Relaxed crystal structures

Ca2BiF2 (I4/mmm), relaxed in r2SCAN:
{"group": "I4/mmm", "cell": {"a": 3.858, "c": 13.617}, "sites": [["Ca", "4e", 0, 0, 0.3452], ["Bi", "2a", 0, 0, 0], ["F", "4d", 0, 0.5, 0.25]]}

Ba2BiF2 (I4/mmm), relaxed in r2SCAN:
{"group": "I4/mmm", "cell": {"a": 4.295, "c": 15.268}, "sites": [["Ba", "4e", 0, 0, 0.3504], ["Bi", "2a", 0, 0, 0], ["F", "4d", 0, 0.5, 0.25]]}
